Relaxed crystal structures

Ti (Pm-3n), no spin, relaxed in r2SCAN:
{"group": "Pm-3n", "cell": {"a": 5.183}, "sites": [["Ti", "2a", 0, 0, 0], ["Ti", "6c", 0.25, 0, 0.5]]}

Ti6PtSb (Pm-3), relaxed in PBEsol:
{"group": "Pm-3", "cell": {"a": 5.06}, "sites": [["Ti", "6f", 0.2395, 0, 0.5], ["Pt", "1a", 0, 0, 0], ["Sb", "1b", 0.5, 0.5, 0.5]]}

Nb5ZnSb2 (I4/mcm), relaxed in r2SCAN:
{"group": "I4/mcm", "cell": {"a": 10.584, "c": 5.195}, "sites": [["Nb", "4b", 0, 0.5, 0.25], ["Nb", "16k", 0.0727, 0.2188, 0], ["Zn", "4a", 0, 0, 0.25], ["Sb", "8h", 0.1678, 0.6678, 0]]}

RbAg3Sb2 (C2/m), relaxed in r2SCAN:
{"group": "C2/m", "cell": {"a": 17.371, "b": 4.663, "c": 8.552, "beta": 111.84}, "sites": [["Rb", "4i", 0.1598, 0, 0.0727], ["Ag", "4i", 0.026, 0, 0.3593], ["Ag", "4i", 0.3075, 0, 0.5356], ["Ag", "4i", 0.4174, 0, 0.3514], ["Sb", "4i", 0.1767, 0, 0.6558], ["Sb", "4i", 0.4704, 0, 0.8186]]}

RbAg4Sb2 (R-3m), no spin, relaxed in r2SCAN:
{"group": "R-3m", "cell": {"a": 4.697, "c": 28.857}, "sites": [["Rb", "3a", 0, 0, 0], ["Ag", "6c", 0, 0, 0.4453], ["Ag", "6c", 0, 0, 0.1444], ["Sb", "6c", 0, 0, 0.2437]]}

Th4Ru7Sb6 (Im-3m), relaxed in r2SCAN:
{"group": "Im-3m", "cell": {"a": 8.877}, "sites": [["Th", "8c", 0.25, 0.25, 0.25], ["Ru", "2a", 0, 0, 0], ["Ru", "12d", 0.25, 0, 0.5], ["Sb", "12e", 0.3197, 0, 0]]}

Ca4Hg3Sb (I4/mmm), relaxed in r2SCAN:
{"group": "I4/mmm", "cell": {"a": 5.296, "c": 15.489}, "sites": [["Ca", "8g", 0, 0.5, 0.1298], ["Hg", "2a", 0, 0, 0], ["Hg", "4e", 0, 0, 0.2428], ["Sb", "2b", 0, 0, 0.5]]}

Ca4Hg3Sb (Im-3m), relaxed in r2SCAN:
{"group": "Im-3m", "cell": {"a": 7.568}, "sites": [["Ca", "8c", 0.25, 0.25, 0.25], ["Hg", "6b", 0, 0.5, 0.5], ["Sb", "2a", 0, 0, 0]]}
